Relaxed surfaces of HfTiGa4 (I-4m2)

Miller indices refer to the conventional cell with roughly a = 3.9 Å, c = 24.6 Å. A slab's termination, or an adsorbate's site, needn't be the most stable one. Unless it was free, the lattice is the bulk crystal's, which may come from another functional.

A (116) slab (40 Ga, 10 Hf and 10 Ti atoms), relaxed in r2SCAN:
60
Lattice="5.6169 0 0 0 14.9888 0 0 0 24.5699" pbc="T T F"
Ga 1.471 7.824 7.261
Ga 5.544 0.357 7.407
Ga 0.068 5.268 7.351
Ga 4.339 7.798 7.355
Ga 2.707 0.318 7.485
Ga 4.109 2.822 7.546
Ga 1.358 12.869 7.489
Ga 2.913 10.587 7.567
Ti 1.313 2.671 7.736
Hf 0.104 10.284 7.705
Hf 2.84 5.411 7.763
Ti 4.219 13.025 7.92
Ga 1.319 6.382 9.835
Hf 2.848 8.727 9.825
Ti 4.158 1.123 9.939
Ga 2.789 3.601 9.867
Ga 4.204 6.308 9.91
Ga 4.214 11.253 9.946
Ga 0.059 13.858 9.94
Ga 1.359 1.3 10.021
Hf 5.57 3.892 10.044
Ga 2.793 13.811 9.959
Ga 0.032 8.944 10.057
Ti 1.437 11.482 10.101
Ga 0.002 2.066 12.237
Ga 1.439 4.731 12.222
Hf 5.615 7.126 12.19
Ga 1.409 9.687 12.228
Ti 1.403 14.541 12.199
Ga 4.247 4.724 12.347
Ga 2.81 7.389 12.333
Ga 2.789 12.223 12.317
Ga 5.598 12.221 12.253
Ga 4.218 14.757 12.341
Hf 2.806 2.329 12.38
Ti 4.211 9.903 12.371
Ga 2.841 0.511 14.513
Hf 2.761 5.563 14.526
Ga 4.167 8.155 14.549
Ti 4.245 12.962 14.469
Ti 1.349 8.332 14.631
Ga 2.867 10.587 14.63
Ga 5.601 10.634 14.611
Ga 1.405 13.191 14.624
Hf 0.039 0.729 14.745
Ga 1.396 3.147 14.66
Ga 4.128 3.073 14.735
Ga 5.598 5.855 14.703
Ti 1.411 11.42 16.65
Hf 0.032 4.044 16.807
Ti 4.121 6.785 16.834
Hf 2.912 14.16 16.865
Ga 1.3 6.634 17.024
Ga 0.104 13.858 17.003
Ga 5.515 9.137 17.085
Ga 4.167 11.575 17.081
Ga 1.531 1.657 17.215
Ga 2.877 4.188 17.219
Ga 2.736 9.098 17.163
Ga 4.28 1.632 17.309

A (001) slab (8 Ga, 2 Hf and 2 Ti atoms), relaxed in r2SCAN with the first 4 atoms held:
12
Lattice="3.9717 0 0 0 3.9717 0 0 0 25.5961" pbc="T T F"
Ti 1.986 0 11.428
Ga 0 1.986 11.721
Ga 1.986 1.986 13.521
Hf 0 0 13.876
Ga 0 1.986 7.436
Ti 1.986 0 7.817
Ga 0 0 9.579
Ga 1.986 1.986 9.59
Ga 1.986 0 15.833
Ga 0 1.986 15.821
Hf 0 0 17.727
Ga 1.986 1.986 18.092

A (118) slab (40 Ga, 10 Hf and 10 Ti atoms), relaxed in r2SCAN:
60
Lattice="5.6169 0 0 2.8084 16.7295 0 0 0 25.3843" pbc="T T F"
Hf 2.9 3.361 7.936
Ga 5.695 3.7 7.913
Ga 2.769 0.55 8.024
Ga 4.162 5.928 8.066
Ga 2.704 8.36 8.315
Ga 5.492 8.309 8.422
Ti 1.404 6.015 8.535
Ga 6.845 10.682 8.829
Ga 2.807 13.103 8.891
Ti 4.076 10.56 9.024
Ga 7.112 15.484 9.126
Ga 4.089 15.533 9.17
Hf 5.567 13.15 9.384
Hf 5.573 1.341 9.526
Ga 2.768 1.869 10.179
Ga 1.322 3.972 10.258
Ti 4.192 4.227 10.441
Ga 2.843 6.579 10.632
Ga 5.578 6.527 10.658
Ti 6.939 8.776 11.021
Ga 4.134 8.942 11.137
Ga 5.542 11.174 11.323
Hf 2.701 11.48 11.447
Ga 4.113 13.918 11.592
Ga 6.983 13.9 11.554
Hf 5.572 16.299 11.685
Ga 8.384 16.526 11.913
Ga 4.218 2.072 12.23
Ti 1.35 2.286 12.446
Ga 2.747 4.605 12.672
Ga 5.556 4.581 12.712
Ti 4.158 6.9 12.938
Ga 1.41 7.114 13.154
Ga 2.767 9.39 13.472
Hf 5.572 9.617 13.699
Ga 4.113 11.998 13.792
Ga 6.983 12.015 13.83
Hf 2.701 14.435 13.938
Ga 5.542 14.742 14.062
Ga 1.326 0.244 14.247
Ti 4.131 0.41 14.364
Ga 2.77 2.659 14.726
Ga 5.652 2.607 14.752
Ti 1.384 4.959 14.943
Ga 4.13 5.214 15.126
Ga 5.577 7.318 15.206
Hf 2.765 7.845 15.858
Hf 5.567 12.766 16
Ga 4.089 10.383 16.214
Ga 7.112 10.432 16.259
Ti 4.076 15.355 16.36
Ga 2.807 12.813 16.493
Ga 6.845 15.234 16.555
Ti 4.212 3.171 16.849
Ga 2.684 0.877 16.963
Ga 5.513 0.826 17.069
Ga 1.353 3.258 17.319
Hf 5.709 5.825 17.448
Ga 5.577 8.636 17.36
Ga 2.887 5.486 17.472

A (114) slab (32 Ga, 8 Hf and 8 Ti atoms), relaxed in r2SCAN:
48
Lattice="5.6169 0 0 2.8084 13.6099 0 0 0 25.2194" pbc="T T F"
Ga 1.649 0.253 7.713
Ga 5.655 11.401 7.724
Hf 2.784 11.673 8.094
Ga 4.15 9.175 8.292
Ti 6.98 9.068 8.542
Ga 2.756 6.719 8.639
Ga 5.578 6.763 8.593
Ga 1.367 4.35 9.009
Ga 2.909 2.172 9.302
Ti 4.256 4.552 9.442
Hf 5.714 1.75 9.502
Ga 6.707 13.195 9.633
Ga 4.012 12.881 10.203
Ga 2.808 10.313 10.491
Hf 5.587 10.638 10.604
Ti 4.161 7.926 10.953
Ga 6.992 8.099 11.031
Ga 2.809 5.662 11.319
Ga 5.69 5.701 11.334
Ga 4.249 3.135 11.681
Ti 1.474 3.394 11.777
Hf 2.827 0.622 12.008
Ga 5.644 0.903 12.157
Ga 7.163 11.913 12.447
Ga 4.354 11.829 12.773
Ga 5.644 9.23 13.063
Hf 2.827 9.51 13.212
Ti 1.474 6.738 13.442
Ga 4.249 6.997 13.539
Ga 5.69 4.432 13.885
Ga 2.809 4.47 13.901
Ga 1.375 2.033 14.188
Ti 4.161 2.207 14.266
Hf 2.778 13.105 14.616
Ga 5.616 13.429 14.728
Ga 6.82 10.862 15.017
Ga 3.899 10.547 15.587
Hf 5.714 8.383 15.717
Ti 4.256 5.58 15.778
Ga 2.909 7.961 15.917
Ga 1.367 5.783 16.211
Ga 2.756 3.414 16.58
Ga 5.578 3.37 16.627
Ti 1.363 1.065 16.677
Ga 4.15 0.957 16.928
Hf 5.592 12.07 17.126
Ga 7.266 9.879 17.507
Ga 2.846 12.341 17.495
